Relaxed structures: Hf4NiGe4

Films of Hf4NiGe4 with (110) faces were cut to different thicknesses. Each has the bulk's composition, and bare surfaces. Indices refer to the conventional cell of the ordered crystal (C2/m). The in-plane lattice was held at the bulk's, and all atoms relaxed.

The (110) surface of Hf4NiGe4 (C2/m), 3.5 Å film, relaxed in r2SCAN:
9
Lattice="5.2785 0.0009 0 -2.4947 8.3988 0 0 0 16.2142" pbc="T T F"
Ge 0.076 1.473 6.421
Ge 1.419 3.683 6.941
Hf -1.561 7.575 7.446
Hf 4.063 3.498 7.623
Ni 3.949 0.441 8.107
Hf 1.34 5.783 8.591
Hf 1.685 1.705 8.768
Ge -1.295 5.598 9.273
Ge 0.048 7.808 9.793

The (110) surface of Hf4NiGe4 (C2/m), 3.5 Å film, relaxed in PBEsol:
9
Lattice="5.2496 0.0004 0 -2.4818 8.3516 0 0 0 16.2142" pbc="T T F"
Ge 0.07 1.449 6.414
Ge 1.414 3.679 6.923
Hf -1.53 7.516 7.469
Hf 4.046 3.471 7.631
Ni 3.927 0.438 8.107
Hf 1.326 5.757 8.583
Hf 1.653 1.712 8.745
Ge -1.292 5.549 9.291
Ge 0.052 7.779 9.801

The (110) surface of Hf4NiGe4 (C2/m), 6.9 Å film, relaxed in r2SCAN:
18
Lattice="5.2785 0.0009 0 -2.4947 8.3988 0 0 0 19.671" pbc="T T F"
Ge 0.192 1.472 6.404
Ge 1.355 3.643 6.796
Hf -1.449 7.582 7.422
Hf 3.988 3.439 7.734
Ni 4.171 0.355 8.134
Hf 1.327 5.698 8.478
Hf 1.346 1.884 9.053
Ge -1.423 5.665 9.305
Ge 0.107 7.861 9.681
Ge 3.966 1.861 9.99
Ge 0.217 4.056 10.366
Hf 2.727 7.838 10.618
Hf 2.746 4.024 11.193
Ni 2.397 0.968 11.537
Hf 0.085 6.283 11.937
Hf 0.243 2.139 12.249
Ge 2.718 6.078 12.875
Ge -1.397 8.249 13.267

The (110) surface of Hf4NiGe4 (C2/m), 6.9 Å film, relaxed in PBEsol:
18
Lattice="5.2496 0.0004 0 -2.4818 8.3516 0 0 0 19.671" pbc="T T F"
Ge 0.163 1.46 6.423
Ge 1.339 3.63 6.815
Hf -1.426 7.536 7.441
Hf 3.956 3.44 7.752
Ni 4.123 0.338 8.13
Hf 1.321 5.682 8.486
Hf 1.347 1.866 9.05
Ge -1.417 5.644 9.331
Ge 0.097 7.812 9.702
Ge 3.952 1.855 9.969
Ge 0.217 4.022 10.34
Hf 2.703 7.801 10.621
Hf 2.729 3.985 11.185
Ni 2.408 0.977 11.541
Hf 0.093 6.226 11.919
Hf 0.226 2.131 12.23
Ge 2.711 6.037 12.856
Ge -1.363 8.206 13.248

The (110) surface of Hf4NiGe4 (C2/m), 10.4 Å film, relaxed in r2SCAN:
27
Lattice="5.2785 0.0009 0 -2.4947 8.3988 0 0 0 23.1278" pbc="T T F"
Ge 0.155 1.493 6.409
Ge 1.34 3.65 6.769
Hf -1.454 7.601 7.412
Hf 3.976 3.482 7.721
Ni 4.124 0.324 8.124
Hf 1.329 5.706 8.477
Hf 1.359 1.852 9.015
Ge -1.43 5.704 9.321
Ge 0.072 7.842 9.684
Ge 3.986 1.882 9.936
Ge 0.204 3.977 10.271
Hf 2.703 7.874 10.68
Hf 2.703 4.02 11.206
Ni 2.619 0.882 11.564
Hf 0.04 6.142 11.922
Hf 0.04 2.288 12.448
Ge 2.539 6.185 12.857
Ge -1.243 8.28 13.192
Ge 2.671 2.32 13.444
Ge -1.105 4.457 13.807
Hf 1.384 8.31 14.113
Hf 1.414 4.456 14.651
Ni 1.114 1.439 15.003
Hf -1.233 6.68 15.407
Hf 4.198 2.562 15.716
Ge 1.404 6.512 16.359
Ge 5.083 0.27 16.719

The (110) surface of Hf4NiGe4 (C2/m), 10.4 Å film, relaxed in PBEsol:
27
Lattice="5.2496 0.0004 0 -2.4818 8.3516 0 0 0 23.1278" pbc="T T F"
Ge 0.118 1.481 6.429
Ge 1.319 3.632 6.798
Hf -1.443 7.55 7.438
Hf 3.942 3.481 7.753
Ni 4.086 0.323 8.132
Hf 1.319 5.683 8.495
Hf 1.352 1.838 9.022
Ge -1.428 5.679 9.354
Ge 0.068 7.793 9.7
Ge 3.967 1.875 9.94
Ge 0.204 3.954 10.275
Hf 2.683 7.836 10.689
Hf 2.688 3.994 11.208
Ni 2.605 0.876 11.564
Hf 0.04 6.11 11.92
Hf 0.044 2.268 12.439
Ge 2.523 6.151 12.853
Ge -1.24 8.229 13.188
Ge 2.659 2.311 13.428
Ge -1.094 4.425 13.774
Hf 1.376 8.266 14.106
Hf 1.408 4.422 14.633
Ni 1.123 1.43 14.996
Hf -1.215 6.624 15.375
Hf 4.17 2.555 15.689
Ge 1.408 6.473 16.33
Ge 5.091 0.272 16.698

The (110) surface of Hf4NiGe4 (C2/m), 13.8 Å film, relaxed in r2SCAN:
36
Lattice="5.2785 0.0009 0 -2.4947 8.3988 0 0 0 26.5847" pbc="T T F"
Ge 0.166 1.499 6.382
Ge 1.347 3.659 6.755
Hf -1.47 7.61 7.393
Hf 3.988 3.48 7.714
Ni 4.134 0.336 8.116
Hf 1.326 5.707 8.475
Hf 1.36 1.856 8.999
Ge -1.432 5.708 9.304
Ge 0.074 7.847 9.662
Ge 3.989 1.883 9.935
Ge 0.207 3.976 10.262
Hf 2.701 7.875 10.683
Hf 2.7 4.027 11.196
Ni 2.627 0.859 11.56
Hf 0.035 6.154 11.911
Hf 0.049 2.266 12.426
Ge 2.522 6.194 12.862
Ge -1.265 8.263 13.177
Ge 2.679 2.339 13.407
Ge -1.109 4.409 13.722
Hf 1.365 8.336 14.159
Hf 1.379 4.449 14.674
Ni 1.281 1.345 15.025
Hf -1.286 6.575 15.389
Hf 3.991 2.729 15.902
Ge 1.207 6.626 16.323
Ge -0.081 0.321 16.65
Ge 1.34 2.755 16.922
Ge 2.846 4.895 17.281
Hf 2.548 0.347 17.586
Hf 0.088 4.896 18.109
Ni -0.226 1.868 18.468
Hf 2.704 7.123 18.871
Hf 2.884 2.993 19.192
Ge 0.066 6.944 19.829
Ge 3.742 0.704 20.202

The (110) surface of Hf4NiGe4 (C2/m), 13.8 Å film, relaxed in PBEsol:
36
Lattice="5.2496 0.0004 0 -2.4818 8.3516 0 0 0 26.5847" pbc="T T F"
Ge 0.128 1.485 6.416
Ge 1.323 3.64 6.794
Hf -1.456 7.557 7.43
Hf 3.95 3.477 7.755
Ni 4.094 0.332 8.134
Hf 1.316 5.683 8.502
Hf 1.352 1.842 9.017
Ge -1.429 5.681 9.347
Ge 0.069 7.797 9.691
Ge 3.968 1.875 9.949
Ge 0.205 3.954 10.276
Hf 2.681 7.834 10.697
Hf 2.683 4.003 11.208
Ni 2.612 0.858 11.57
Hf 0.032 6.119 11.922
Hf 0.05 2.253 12.427
Ge 2.506 6.159 12.866
Ge -1.262 8.214 13.177
Ge 2.667 2.328 13.408
Ge -1.102 4.384 13.719
Hf 1.355 8.289 14.157
Hf 1.373 4.423 14.663
Ni 1.275 1.333 15.015
Hf -1.278 6.54 15.376
Hf 3.974 2.709 15.887
Ge 1.2 6.589 16.309
Ge -0.082 0.316 16.636
Ge 1.336 2.746 16.893
Ge 2.834 4.861 17.238
Hf 2.535 0.349 17.568
Hf 0.088 4.859 18.082
Ni -0.207 1.859 18.451
Hf 2.705 7.066 18.83
Hf 2.861 2.985 19.154
Ge 0.081 6.903 19.79
Ge 3.758 0.706 20.169
